Relaxed point defects in BaIn2Sb4 (Pnma)

Each is one defect in a periodic cell, named by the atoms that it adds and removes. Nearby atoms may have rearranged, and its site needn't be the most stable one. Unless it was free, the lattice is the bulk crystal's, which may come from another functional.

One interstitial Ba atom (Ba13In24Sb48, charge +2), relaxed in r2SCAN+rVV10:
85
Lattice="10.237 0 0 0 13.6101 0 0 0 19.6326" pbc="T T T"
Ba 2.464 5.606 0.68
Ba 2.514 1.122 0.793
Ba 2.543 10.2 0.787
Sb 6.171 5.477 1.308
Sb 6.137 1.136 1.369
Sb 6.198 10.165 1.422
Sb 0.01 12.497 1.829
Sb 0.024 3.41 1.918
Sb 0.02 7.888 1.902
Sb 4.767 7.656 2.467
In 8.694 1.138 2.55
In 8.667 5.654 2.62
In 8.794 10.193 2.646
Sb 4.892 12.544 2.833
Sb 4.824 3.276 2.859
Sb 3.045 1.106 4.391
Sb 2.827 5.588 4.414
Sb 2.704 10.266 4.356
In 1.141 7.926 4.543
In 1.094 12.579 4.514
In 1.146 3.23 4.562
Ba 5.886 9.695 4.888
In 5.504 6.478 5.14
In 6.455 3.326 5.292
In 6.687 12.803 5.31
Sb 8.45 1.322 5.361
Sb 8.186 5.705 5.386
Sb 8.827 10.648 5.454
Sb 9.842 8.005 7.012
In 3.588 1.088 7.146
In 3.351 10.185 7.132
Sb 10.06 3.481 7.169
Sb 10.174 12.667 7.181
In 3.379 5.53 7.267
Sb 5.149 12.388 7.727
Sb 5.145 3.369 7.834
Sb 5.016 7.894 7.758
Sb 0.967 10.223 8.539
Sb 1.188 1.376 8.606
Sb 0.931 5.808 8.559
Ba 7.666 1.128 8.948
Ba 7.545 5.707 8.996
Ba 7.643 10.227 8.974
Ba 2.688 7.991 10.74
Ba 2.642 12.528 10.71
Ba 2.693 3.513 10.839
Sb 9.247 3.454 11.187
Sb 9.25 7.98 11.204
Sb 9.244 12.516 11.214
Sb 5.17 1.16 11.706
Sb 5.18 10.256 11.716
Sb 5.188 5.736 11.755
In 6.711 3.436 12.432
In 6.729 8.004 12.487
In 6.716 12.522 12.479
Sb 0.295 1.195 12.611
Sb 0.295 5.735 12.619
Sb 0.309 10.261 12.617
Sb 2.118 3.42 14.242
Sb 2.132 7.958 14.218
Sb 2.13 12.495 14.209
In 3.886 1.155 14.285
In 3.883 5.685 14.317
In 3.89 10.228 14.297
In 9.015 1.144 15.09
In 8.995 5.664 15.082
In 9.03 10.208 15.106
Sb 7.234 3.403 15.167
Sb 7.263 7.952 15.217
Sb 7.27 12.477 15.208
Sb 5.408 1.126 16.771
Sb 5.404 5.676 16.792
Sb 5.414 10.217 16.787
In 1.563 7.959 16.946
In 1.578 12.474 16.942
In 1.569 3.401 16.968
Sb 0.026 1.123 17.683
Sb 0.016 5.68 17.668
Sb 0.025 10.217 17.709
Sb 4.128 3.382 18.192
Sb 4.117 7.951 18.185
Sb 4.119 12.486 18.199
Ba 7.753 3.365 18.613
Ba 7.722 7.923 18.718
Ba 7.706 12.453 18.705

One interstitial Ba atom (Ba13In24Sb48, charge +3, atomic moments summing to 0.5 μB), relaxed in r2SCAN+rVV10:
85
Lattice="10.237 0 0 0 13.6101 0 0 0 19.6326" pbc="T T T"
Ba 2.463 5.599 0.662
Ba 2.518 1.127 0.776
Ba 2.512 10.192 0.765
Sb 6.135 5.491 1.313
Sb 6.141 1.112 1.38
Sb 6.156 10.154 1.434
Sb 0.017 12.498 1.817
Sb 0.006 3.408 1.91
Sb 0.02 7.878 1.884
Sb 4.722 7.662 2.514
In 8.694 1.13 2.565
In 8.651 5.655 2.596
In 8.779 10.187 2.554
Sb 4.837 3.27 2.843
Sb 4.899 12.503 2.847
Sb 2.98 1.1 4.399
Sb 2.801 5.572 4.4
Sb 2.794 10.265 4.36
In 1.178 7.949 4.506
In 1.078 12.527 4.543
In 1.097 3.228 4.561
Ba 6.023 9.631 4.941
In 5.466 6.434 5.164
In 6.465 3.32 5.282
In 6.664 12.822 5.295
Sb 8.457 1.313 5.384
Sb 8.181 5.728 5.368
Sb 8.931 10.781 5.356
Sb 9.835 8.059 6.947
In 3.6 1.089 7.138
In 3.384 10.172 7.138
Sb 10.009 3.515 7.157
In 3.327 5.536 7.264
Sb 10.194 12.701 7.339
Sb 5.164 12.382 7.73
Sb 5.123 3.389 7.819
Sb 5.009 7.876 7.782
Sb 0.987 10.195 8.544
Sb 1.189 1.405 8.605
Sb 0.871 5.845 8.553
Ba 7.618 1.16 8.988
Ba 7.524 5.713 9.016
Ba 7.65 10.232 9.023
Ba 2.651 12.522 10.716
Ba 2.706 7.979 10.767
Ba 2.709 3.524 10.853
Sb 9.265 3.46 11.179
Sb 9.255 7.967 11.199
Sb 9.263 12.524 11.21
Sb 5.168 1.162 11.713
Sb 5.185 10.255 11.712
Sb 5.198 5.729 11.764
In 6.727 3.43 12.434
In 6.732 8.003 12.485
In 6.721 12.523 12.465
Sb 0.315 1.206 12.614
Sb 0.302 5.735 12.621
Sb 0.319 10.244 12.61
Sb 2.113 3.411 14.25
Sb 2.136 7.96 14.229
Sb 2.127 12.492 14.205
In 3.887 1.148 14.291
In 3.881 5.678 14.316
In 3.894 10.231 14.293
In 9.019 1.137 15.09
In 9 5.657 15.084
In 9.029 10.196 15.096
Sb 7.245 3.394 15.167
Sb 7.262 7.939 15.213
Sb 7.275 12.466 15.191
Sb 5.414 1.12 16.768
Sb 5.402 5.684 16.791
Sb 5.414 10.224 16.781
In 1.576 12.478 16.938
In 1.564 3.398 16.975
In 1.564 7.957 16.956
Sb 0.023 1.122 17.69
Sb 0.012 5.677 17.67
Sb 0.024 10.22 17.699
Sb 4.131 3.375 18.183
Sb 4.123 7.95 18.187
Sb 4.119 12.481 18.194
Ba 7.739 3.365 18.617
Ba 7.724 7.93 18.707
Ba 7.703 12.461 18.686

One interstitial Ba atom (Ba13In24Sb48, charge +1, atomic moments summing to 0.5 μB), relaxed in r2SCAN+rVV10:
85
Lattice="10.237 0 0 0 13.6101 0 0 0 19.6326" pbc="T T T"
Ba 2.477 5.62 0.722
Ba 2.516 1.125 0.806
Ba 2.525 10.193 0.791
Sb 6.168 5.497 1.327
Sb 6.119 1.133 1.39
Sb 6.147 10.213 1.388
Sb 0.004 12.491 1.813
Sb 0.014 3.397 1.874
Sb 10.234 7.902 1.874
Sb 4.747 7.72 2.424
In 8.69 1.134 2.549
In 8.678 5.649 2.624
In 8.743 10.198 2.592
Sb 4.816 3.278 2.879
Sb 4.853 12.551 2.873
Sb 2.978 1.133 4.392
Sb 2.816 5.635 4.402
Sb 2.73 10.284 4.371
In 1.134 7.951 4.514
In 1.054 12.557 4.536
In 1.121 3.334 4.551
Ba 5.907 9.602 4.906
In 5.629 6.378 5.091
In 6.48 3.322 5.302
In 6.692 12.768 5.308
Sb 8.454 1.298 5.362
Sb 8.386 5.596 5.426
Sb 8.86 10.662 5.397
Sb 9.836 8.007 6.984
In 3.586 1.097 7.133
Sb 10.096 3.462 7.189
In 3.391 5.604 7.23
In 3.375 10.168 7.159
Sb 10.216 12.678 7.25
Sb 5.152 12.396 7.727
Sb 5.126 3.398 7.821
Sb 5.031 7.903 7.838
Sb 0.975 10.213 8.546
Sb 0.948 5.803 8.559
Sb 1.225 1.295 8.668
Ba 7.66 1.15 8.925
Ba 7.572 5.713 8.944
Ba 7.65 10.231 8.932
Ba 2.706 7.984 10.73
Ba 2.659 12.494 10.742
Ba 2.683 3.512 10.821
Sb 9.238 3.451 11.19
Sb 9.243 7.979 11.193
Sb 9.234 12.518 11.213
Sb 5.162 1.16 11.718
Sb 5.196 5.723 11.746
Sb 5.192 10.245 11.73
In 6.711 3.429 12.448
In 6.733 7.989 12.489
In 6.714 12.523 12.485
Sb 0.294 1.192 12.609
Sb 0.287 5.732 12.611
Sb 0.294 10.252 12.609
Sb 2.107 3.426 14.237
Sb 2.128 7.958 14.207
Sb 2.114 12.493 14.22
In 3.867 1.154 14.293
In 3.883 5.684 14.302
In 3.885 10.232 14.297
In 9.015 1.14 15.088
In 8.999 5.664 15.084
In 9.017 10.215 15.099
Sb 7.236 3.402 15.182
Sb 7.26 7.949 15.222
Sb 7.259 12.484 15.215
Sb 5.398 1.137 16.777
Sb 5.406 5.678 16.776
Sb 5.4 10.214 16.789
In 1.551 7.956 16.933
In 1.562 3.413 16.968
In 1.567 12.474 16.956
Sb 0.02 1.133 17.68
Sb 0.003 5.685 17.674
Sb 0.009 10.212 17.701
Sb 4.119 3.397 18.192
Sb 4.103 7.946 18.168
Sb 4.112 12.487 18.204
Ba 7.735 3.374 18.641
Ba 7.694 7.926 18.74
Ba 7.698 12.464 18.708

One interstitial In atom (Ba12In25Sb48, charge +1), relaxed in r2SCAN+rVV10:
85
Lattice="10.237 0 0 0 13.6101 0 0 0 19.6326" pbc="T T T"
Ba 1.881 5.456 0.368
Ba 2.521 1.176 0.919
Ba 2.612 10.188 0.903
Sb 6.246 5.387 1.338
Sb 6.184 1.155 1.402
Sb 6.24 10.446 1.385
Sb 0.093 12.492 1.929
Sb 10.085 3.392 2.01
Sb 0.008 7.981 1.979
Sb 4.101 6.951 2.162
In 8.68 1.055 2.705
In 8.642 5.786 2.749
In 8.75 10.271 2.704
Sb 4.913 12.612 2.843
Sb 4.919 3.288 2.856
In 5.32 8.987 3.618
Sb 3.073 1.199 4.462
In 1.233 3.382 4.499
Sb 2.982 5.693 4.482
Sb 2.921 10.288 4.504
In 1.246 12.644 4.54
In 1.258 7.975 4.569
In 6.488 3.401 5.329
In 6.453 12.515 5.359
Sb 8.247 1.14 5.452
Sb 8.284 5.638 5.497
Sb 8.361 10.354 5.494
In 6.696 7.967 5.734
Sb 10.059 12.44 7.049
Sb 10.116 3.396 7.069
Sb 10.14 7.942 7.123
In 3.649 1.178 7.208
In 3.799 5.743 7.178
In 3.664 10.238 7.208
Sb 5.245 3.428 7.911
Sb 5.188 12.519 7.927
Sb 5.184 8.017 8.142
Sb 1.23 5.688 8.394
Sb 1.145 1.168 8.477
Sb 1.135 10.223 8.477
Ba 7.758 1.137 8.943
Ba 7.772 5.703 8.982
Ba 7.74 10.261 8.963
Ba 2.642 3.426 10.694
Ba 2.588 12.501 10.743
Ba 2.582 7.959 10.774
Sb 9.249 3.411 11.192
Sb 9.195 8.009 11.242
Sb 9.228 12.498 11.26
Sb 5.134 1.124 11.691
Sb 5.149 5.702 11.722
Sb 5.112 10.249 11.743
In 6.673 3.402 12.38
In 6.649 7.992 12.476
In 6.679 12.492 12.485
Sb 0.287 1.162 12.647
Sb 0.256 5.714 12.564
Sb 0.277 10.25 12.67
Sb 2.13 3.431 14.148
Sb 2.129 7.951 14.238
Sb 2.096 12.489 14.244
In 3.857 1.143 14.269
In 3.896 5.686 14.302
In 3.871 10.23 14.331
In 8.837 5.686 14.908
In 8.967 1.141 15.111
Sb 7.155 3.388 15.125
Sb 7.165 7.979 15.222
In 8.975 10.204 15.15
Sb 7.218 12.482 15.224
Sb 5.325 1.134 16.786
In 1.51 3.431 16.842
Sb 5.374 5.68 16.811
Sb 5.346 10.245 16.847
In 1.531 7.965 16.95
In 1.549 12.488 16.974
Sb 10.077 5.7 17.431
Sb 0.031 1.164 17.693
Sb 0.005 10.217 17.743
Sb 4.029 3.401 18.184
Sb 4.081 7.931 18.24
Sb 4.074 12.518 18.257
Ba 7.689 3.354 18.565
Ba 7.742 12.536 18.684
Ba 7.658 7.965 18.806

One interstitial In atom (Ba12In25Sb48, charge +3), loosely relaxed in r2SCAN+rVV10:
85
Lattice="10.237 0 0 0 13.6101 0 0 0 19.6326" pbc="T T T"
Ba 2.508 1.123 0.779
Ba 2.517 5.669 0.795
Ba 2.506 10.197 0.758
Sb 6.18 1.091 1.344
Sb 6.117 10.179 1.313
Sb 6.18 5.688 1.354
Sb 0.026 3.395 1.913
Sb 10.229 7.938 1.911
Sb 10.214 12.444 1.892
In 8.713 1.125 2.596
In 8.708 5.65 2.608
In 8.629 10.184 2.592
Sb 4.949 3.39 2.738
Sb 4.884 7.905 2.745
Sb 4.88 12.48 2.713
Sb 3.145 1.224 4.379
Sb 3.162 5.569 4.418
In 1.269 7.626 4.428
Sb 2.918 10.21 4.411
In 1.26 12.785 4.399
In 1.278 3.408 4.485
In 6.311 3.459 5.332
In 6.311 7.792 5.274
Sb 7.851 10.227 5.294
In 6.266 12.645 5.254
Sb 8.127 1.177 5.35
Sb 8.17 5.65 5.367
In 0.37 10.201 5.748
Sb 9.978 3.397 6.966
Sb 9.84 12.909 6.961
In 3.576 1.135 7.149
Sb 9.911 7.54 7.061
In 3.591 5.675 7.191
In 3.591 10.203 7.2
Sb 5.115 3.395 7.909
Sb 5.151 7.942 7.876
Sb 5.135 12.487 7.864
Sb 1.056 1.254 8.422
Sb 1.064 5.514 8.451
Sb 1.029 10.154 8.492
Ba 7.709 10.227 8.955
Ba 7.578 1.179 9.074
Ba 7.571 5.63 9.083
Ba 2.604 7.912 10.733
Ba 2.577 12.492 10.719
Ba 2.608 3.395 10.866
Sb 9.226 3.414 11.245
Sb 9.225 7.943 11.205
Sb 9.219 12.505 11.211
Sb 5.122 1.127 11.745
Sb 5.123 5.673 11.747
Sb 5.13 10.212 11.68
In 6.674 7.956 12.44
In 6.669 3.401 12.479
In 6.674 12.468 12.455
Sb 0.274 1.149 12.641
Sb 0.272 5.706 12.637
Sb 0.275 10.237 12.607
Sb 2.102 7.944 14.21
Sb 2.11 12.464 14.21
In 3.851 1.131 14.329
Sb 2.089 3.398 14.273
In 3.847 5.667 14.328
In 3.875 10.2 14.279
In 8.976 1.133 15.116
In 8.977 5.669 15.115
In 8.974 10.204 15.095
Sb 7.222 3.402 15.206
Sb 7.213 7.94 15.173
Sb 7.215 12.476 15.185
Sb 5.385 1.148 16.803
Sb 5.383 5.685 16.8
Sb 5.379 10.219 16.78
In 1.557 7.951 16.94
In 1.556 12.479 16.939
In 1.555 3.411 17.001
Sb 0.009 1.129 17.698
Sb 0.011 5.687 17.701
Sb 0.011 10.212 17.686
Sb 4.116 3.416 18.232
Sb 4.095 7.946 18.2
Sb 4.096 12.483 18.2
Ba 7.707 7.943 18.63
Ba 7.708 12.457 18.645
Ba 7.733 3.4 18.673

One interstitial In atom (Ba12In25Sb48, charge -1), relaxed in r2SCAN+rVV10:
85
Lattice="10.237 0 0 0 13.6101 0 0 0 19.6326" pbc="T T T"
Ba 2.5 10.241 0.823
Ba 2.596 1.18 0.867
Ba 2.632 5.718 1.084
Sb 6.317 0.995 1.175
Sb 6.231 5.727 1.337
Sb 6.133 10.186 1.262
Sb 10.161 7.991 1.502
Sb 0.053 12.559 1.905
Sb 0.068 3.456 1.976
Sb 5.125 3.237 2.53
In 8.67 10.271 2.463
In 8.742 5.769 2.631
In 8.712 1.192 2.663
Sb 4.868 7.997 2.828
Sb 4.89 12.394 2.755
In 0.714 8.839 4.307
Sb 3.167 10.341 4.32
Sb 3.272 1.108 4.382
In 1.525 3.352 4.468
Sb 3.677 5.399 4.495
In 1.357 12.611 4.452
In 6.414 12.492 5.227
In 6.14 3.609 5.269
In 0.846 6.238 5.304
In 6.412 8.024 5.311
Sb 8.267 10.22 5.302
Sb 8.016 1.259 5.385
Sb 8.085 5.716 5.397
Sb 10.045 3.267 6.922
Sb 9.934 12.578 6.863
In 3.499 10.245 7.107
In 3.638 1.159 7.168
In 3.64 5.683 7.299
Sb 9.845 8.104 7.41
Sb 5.15 12.467 7.819
Sb 5.116 8.045 7.886
Sb 5.151 3.389 8.071
Sb 1.063 1.097 8.371
Sb 0.996 5.629 8.415
Sb 1.012 10.386 8.446
Ba 7.679 1.165 8.921
Ba 7.604 5.746 8.941
Ba 7.608 10.286 8.99
Ba 2.526 7.989 10.632
Ba 2.551 3.429 10.69
Ba 2.577 12.538 10.744
Sb 9.167 3.467 11.186
Sb 9.182 7.994 11.236
Sb 9.184 12.547 11.2
Sb 5.095 1.193 11.715
Sb 5.077 5.72 11.703
Sb 5.074 10.242 11.723
In 6.628 12.525 12.424
In 6.636 3.464 12.457
In 6.625 7.981 12.463
Sb 0.224 1.215 12.6
Sb 0.234 5.739 12.607
Sb 0.241 10.278 12.606
Sb 2.079 3.435 14.189
Sb 2.066 7.977 14.169
Sb 2.072 12.524 14.203
In 3.846 1.172 14.31
In 3.827 5.71 14.285
In 3.819 10.248 14.31
In 8.95 1.164 15.104
In 8.984 5.691 15.129
In 8.951 10.269 15.084
Sb 7.195 3.435 15.197
Sb 7.225 7.981 15.178
Sb 7.162 12.524 15.16
Sb 5.343 1.213 16.801
Sb 5.336 5.722 16.77
Sb 5.306 10.221 16.806
In 1.523 3.446 16.924
In 1.51 7.942 16.908
In 1.538 12.514 16.945
Sb 0.002 10.222 17.649
Sb 10.231 1.175 17.684
Sb 0 5.69 17.726
Sb 4.044 3.501 18.199
Sb 4.014 7.941 18.206
Sb 4.065 12.516 18.213
Ba 7.659 7.94 18.623
Ba 7.756 12.448 18.58
Ba 7.693 3.432 18.708

One interstitial In atom (Ba12In25Sb48, charge +2, atomic moments summing to 0.5 μB), relaxed in r2SCAN+rVV10:
85
Lattice="10.237 0 0 0 13.6101 0 0 0 19.6326" pbc="T T T"
Ba 2.175 5.541 0.505
Ba 2.513 1.161 0.846
Ba 2.583 10.177 0.856
Sb 6.187 5.425 1.331
Sb 6.21 10.439 1.325
Sb 6.195 1.206 1.371
Sb 10.152 3.404 1.943
Sb 10.222 7.959 1.945
Sb 0.078 12.502 1.933
Sb 4.345 7.173 2.475
In 8.747 10.263 2.644
In 8.692 1.098 2.683
In 8.646 5.728 2.674
Sb 4.879 3.306 2.836
Sb 4.903 12.661 2.766
In 5.528 9.358 3.837
Sb 3.071 1.187 4.448
In 1.209 3.342 4.476
Sb 2.963 5.682 4.479
In 1.227 7.946 4.53
Sb 2.898 10.274 4.489
In 1.238 12.639 4.533
In 6.423 3.375 5.323
In 6.372 12.611 5.317
Sb 8.232 1.155 5.437
Sb 8.288 5.549 5.432
Sb 8.215 10.371 5.435
In 6.72 7.817 5.825
Sb 10.019 12.446 7.028
Sb 10.098 3.39 7.06
Sb 10.095 7.932 7.088
In 3.615 1.168 7.208
In 3.743 5.715 7.18
In 3.616 10.22 7.204
Sb 5.208 3.417 7.912
Sb 5.153 12.498 7.895
Sb 5.137 7.991 8.146
Sb 1.177 5.692 8.396
Sb 1.098 1.133 8.471
Sb 1.083 10.206 8.458
Ba 7.699 1.13 8.971
Ba 7.75 5.669 9.009
Ba 7.707 10.255 9.006
Ba 2.624 3.42 10.719
Ba 2.562 7.956 10.796
Ba 2.596 12.482 10.754
Sb 9.249 3.4 11.208
Sb 9.2 7.981 11.245
Sb 9.222 12.499 11.252
Sb 5.128 1.127 11.697
Sb 5.144 5.692 11.711
Sb 5.12 10.228 11.734
In 6.671 3.403 12.394
In 6.655 7.97 12.479
In 6.669 12.488 12.476
Sb 0.293 1.155 12.647
Sb 0.261 5.7 12.603
Sb 0.272 10.248 12.655
Sb 2.119 3.415 14.178
Sb 2.122 7.94 14.238
Sb 2.101 12.479 14.239
In 3.858 1.136 14.278
In 3.888 5.672 14.293
In 3.868 10.217 14.32
In 8.899 5.671 15.006
In 8.975 1.134 15.107
Sb 7.181 3.387 15.132
In 8.979 10.201 15.134
Sb 7.194 7.96 15.216
Sb 7.224 12.475 15.207
Sb 5.355 1.123 16.774
Sb 5.379 5.679 16.793
Sb 5.37 10.239 16.822
In 1.535 3.432 16.885
In 1.544 7.964 16.954
In 1.557 12.481 16.969
Sb 10.156 5.695 17.56
Sb 0.037 1.158 17.684
Sb 0.005 10.215 17.727
Sb 4.07 3.39 18.171
Sb 4.096 7.938 18.212
Sb 4.091 12.503 18.236
Ba 7.716 3.372 18.558
Ba 7.756 12.545 18.664
Ba 7.67 7.953 18.754

One interstitial Sb atom (Ba12In24Sb49, charge +1), relaxed in r2SCAN+rVV10:
85
Lattice="10.237 0 0 0 13.6101 0 0 0 19.6326" pbc="T T T"
Ba 2.488 1.243 0.733
Ba 2.448 5.564 0.684
Ba 2.587 10.191 0.855
Sb 6.117 1.295 1.317
Sb 6.096 5.525 1.364
Sb 6.153 10.183 1.734
Sb 0.083 7.844 1.826
Sb 0.1 12.598 1.824
Sb 10.152 3.411 1.9
In 8.97 10.234 2.454
In 8.63 1.117 2.614
In 8.626 5.703 2.619
Sb 4.714 12.79 2.603
Sb 4.558 7.455 2.797
Sb 4.793 3.385 2.907
Sb 2.964 1.165 4.396
Sb 2.986 10.203 4.379
In 1.093 3.327 4.491
Sb 2.876 5.604 4.451
In 1.177 7.974 4.52
In 1.225 12.468 4.493
Sb 6.354 10.16 4.625
In 6.014 12.953 5.212
In 6.469 3.414 5.314
In 6.046 7.425 5.296
Sb 9.106 10.177 5.298
Sb 8.188 1.108 5.372
Sb 8.236 5.674 5.382
Sb 10.003 12.541 6.997
Sb 10.078 3.367 7.133
Sb 10.052 7.837 7.079
In 3.518 10.182 7.138
In 3.532 1.167 7.173
In 3.536 5.601 7.208
Sb 5.179 3.38 7.86
Sb 5.059 7.915 7.946
Sb 5.075 12.466 7.872
Sb 1.037 10.212 8.451
Sb 1.091 1.204 8.561
Sb 1.083 5.544 8.584
Ba 7.713 10.212 8.745
Ba 7.646 1.096 8.967
Ba 7.648 5.677 8.955
Ba 2.581 7.933 10.726
Ba 2.607 12.476 10.731
Ba 2.684 3.383 10.81
Sb 9.225 3.413 11.192
Sb 9.191 7.988 11.205
Sb 9.198 12.444 11.211
Sb 5.153 5.701 11.743
Sb 5.144 10.208 11.706
Sb 5.16 1.099 11.75
In 6.681 3.407 12.43
In 6.684 7.969 12.507
In 6.691 12.448 12.514
Sb 0.263 1.133 12.594
Sb 0.256 5.702 12.595
Sb 0.278 10.222 12.633
Sb 2.082 3.408 14.228
Sb 2.122 7.938 14.233
Sb 2.101 12.472 14.248
In 3.847 1.137 14.308
In 3.865 5.658 14.308
In 3.873 10.21 14.296
In 8.988 1.13 15.077
In 8.98 5.658 15.071
In 9.018 10.198 15.134
Sb 7.214 3.395 15.166
Sb 7.251 7.944 15.242
Sb 7.258 12.463 15.249
Sb 5.395 1.132 16.78
Sb 5.395 5.703 16.785
Sb 5.402 10.213 16.817
In 1.525 3.415 16.952
In 1.555 7.963 16.963
In 1.552 12.469 16.986
Sb 10.22 1.13 17.675
Sb 10.212 5.699 17.664
Sb 10.236 10.208 17.747
Sb 4.1 3.414 18.145
Sb 4.102 7.952 18.226
Sb 4.112 12.48 18.226
Ba 7.706 3.413 18.606
Ba 7.669 7.94 18.803
Ba 7.677 12.473 18.803

One interstitial Sb atom (Ba12In24Sb49, charge +3), loosely relaxed in r2SCAN+rVV10:
85
Lattice="10.237 0 0 0 13.6101 0 0 0 19.6326" pbc="T T T"
Ba 2.563 1.035 0.82
Ba 2.575 5.666 0.802
Ba 2.547 10.194 0.87
Sb 6.195 1.086 1.342
Sb 6.235 10.132 1.331
Sb 6.307 5.655 1.431
Sb 0.01 3.29 1.829
Sb 0.07 7.9 1.939
Sb 0.018 12.446 2.006
In 8.723 10.145 2.639
In 8.67 1.061 2.693
Sb 5.015 3.386 2.681
In 8.857 5.595 2.683
Sb 4.959 7.909 2.798
Sb 4.97 12.388 2.769
In 1.896 3.36 3.924
Sb 3.326 0.925 4.434
Sb 3.13 5.805 4.439
Sb 3.106 10.183 4.429
In 1.263 7.978 4.527
In 1.33 12.438 4.54
In 6.201 3.58 5.31
In 6.302 12.226 5.339
Sb 7.778 1.149 5.372
Sb 8.078 5.722 5.381
In 6.269 8.061 5.384
Sb 8.213 10.137 5.4
Sb 0.226 1.973 5.902
Sb 9.95 7.989 7.004
Sb 10.002 12.223 7.031
In 3.62 1.072 7.238
In 3.454 5.628 7.203
In 3.545 10.206 7.193
Sb 9.353 4.121 7.367
Sb 5.054 3.416 7.918
Sb 5.021 7.919 7.929
Sb 5.156 12.422 7.952
Sb 0.996 0.94 8.429
Sb 0.981 5.844 8.541
Sb 1.029 10.112 8.467
Ba 7.612 1.177 9.05
Ba 7.608 10.159 9.049
Ba 7.286 5.794 9.376
Ba 2.549 3.405 10.748
Ba 2.619 12.414 10.799
Ba 2.603 7.957 10.889
Sb 9.228 12.48 11.232
Sb 9.207 3.428 11.281
Sb 9.212 7.966 11.306
Sb 5.115 1.134 11.733
Sb 5.145 10.202 11.786
Sb 5.037 5.658 11.918
In 6.649 3.389 12.524
In 6.681 12.491 12.486
Sb 0.272 1.144 12.649
In 6.655 7.929 12.563
Sb 0.281 5.686 12.69
Sb 0.262 10.239 12.687
In 3.875 1.119 14.339
Sb 2.094 3.375 14.261
Sb 2.079 7.942 14.318
Sb 2.117 12.47 14.256
In 3.862 10.191 14.367
In 3.799 5.657 14.476
In 9.003 1.11 15.157
Sb 7.246 3.383 15.237
In 9.008 5.647 15.175
In 8.998 10.191 15.181
Sb 7.235 12.462 15.217
Sb 7.247 7.916 15.271
Sb 5.405 1.12 16.819
Sb 5.417 10.202 16.832
Sb 5.391 5.668 16.882
In 1.568 3.369 16.995
In 1.582 12.474 16.986
In 1.577 7.939 17.053
Sb 0.027 1.11 17.745
Sb 0.05 5.643 17.753
Sb 0.044 10.214 17.759
Sb 4.125 12.456 18.234
Sb 4.106 3.369 18.254
Sb 4.138 7.952 18.277
Ba 7.735 3.378 18.678
Ba 7.795 7.91 18.71
Ba 7.754 12.441 18.695

One interstitial Sb atom (Ba12In24Sb49, charge -1), relaxed in r2SCAN+rVV10:
85
Lattice="10.237 0 0 0 13.6101 0 0 0 19.6326" pbc="T T T"
Ba 2.532 1.116 0.871
Ba 2.537 5.695 0.914
Ba 2.55 10.225 0.952
Sb 6.168 1.26 1.187
Sb 6.136 5.515 1.193
Sb 6.191 10.18 1.34
Sb 10.132 7.832 1.816
Sb 10.127 12.58 1.778
Sb 0.07 3.387 1.935
In 8.591 5.564 2.51
In 8.615 1.206 2.573
In 8.731 10.208 2.578
Sb 4.902 3.369 2.687
Sb 4.961 7.886 2.809
Sb 4.968 12.529 2.758
Sb 1.391 10.125 4.137
Sb 3.064 1.074 4.407
In 1.362 3.387 4.493
Sb 3.077 5.688 4.454
Sb 4.115 10.207 4.493
In 0.93 12.851 4.528
In 0.845 7.412 4.586
In 6.321 3.42 5.259
Sb 8.186 5.606 5.324
In 6.463 7.926 5.313
In 6.403 12.476 5.314
Sb 8.129 1.189 5.361
Sb 8.196 10.219 5.364
Sb 9.933 3.371 6.913
Sb 9.912 12.576 7.139
In 3.539 1.103 7.166
In 3.55 5.689 7.208
Sb 9.907 7.804 7.189
In 3.665 10.193 7.241
Sb 5.087 3.39 7.862
Sb 5.19 7.887 7.943
Sb 5.164 12.526 7.956
Sb 1.06 10.204 8.316
Sb 1.019 1.19 8.462
Sb 1.019 5.583 8.468
Ba 7.629 5.621 8.935
Ba 7.657 10.224 8.91
Ba 7.641 1.171 8.952
Ba 2.534 7.956 10.668
Ba 2.533 12.471 10.671
Ba 2.575 3.405 10.75
Sb 9.186 3.421 11.216
Sb 9.172 7.96 11.215
Sb 9.168 12.485 11.224
Sb 5.086 1.132 11.725
Sb 5.083 5.698 11.72
Sb 5.091 10.215 11.706
In 6.627 3.419 12.428
In 6.636 7.96 12.469
In 6.629 12.481 12.475
Sb 0.232 1.153 12.618
Sb 0.235 5.705 12.618
Sb 0.236 10.233 12.618
Sb 2.063 3.405 14.212
Sb 2.091 7.939 14.19
Sb 2.09 12.469 14.192
In 3.832 1.139 14.314
In 3.837 5.661 14.314
In 3.852 10.203 14.302
In 8.947 1.159 15.101
In 8.961 5.668 15.108
In 8.955 10.221 15.117
Sb 7.172 3.422 15.163
Sb 7.204 7.946 15.203
Sb 7.199 12.493 15.207
Sb 5.322 1.148 16.812
Sb 5.327 5.709 16.816
Sb 5.363 10.216 16.803
In 1.531 7.974 16.926
In 1.534 12.466 16.929
In 1.531 3.417 16.951
Sb 0.005 1.124 17.662
Sb 0.008 5.7 17.679
Sb 10.216 10.217 17.703
Sb 4.051 3.429 18.215
Sb 4.045 7.975 18.222
Sb 4.054 12.474 18.212
Ba 7.758 3.4 18.588
Ba 7.693 7.911 18.732
Ba 7.686 12.496 18.727
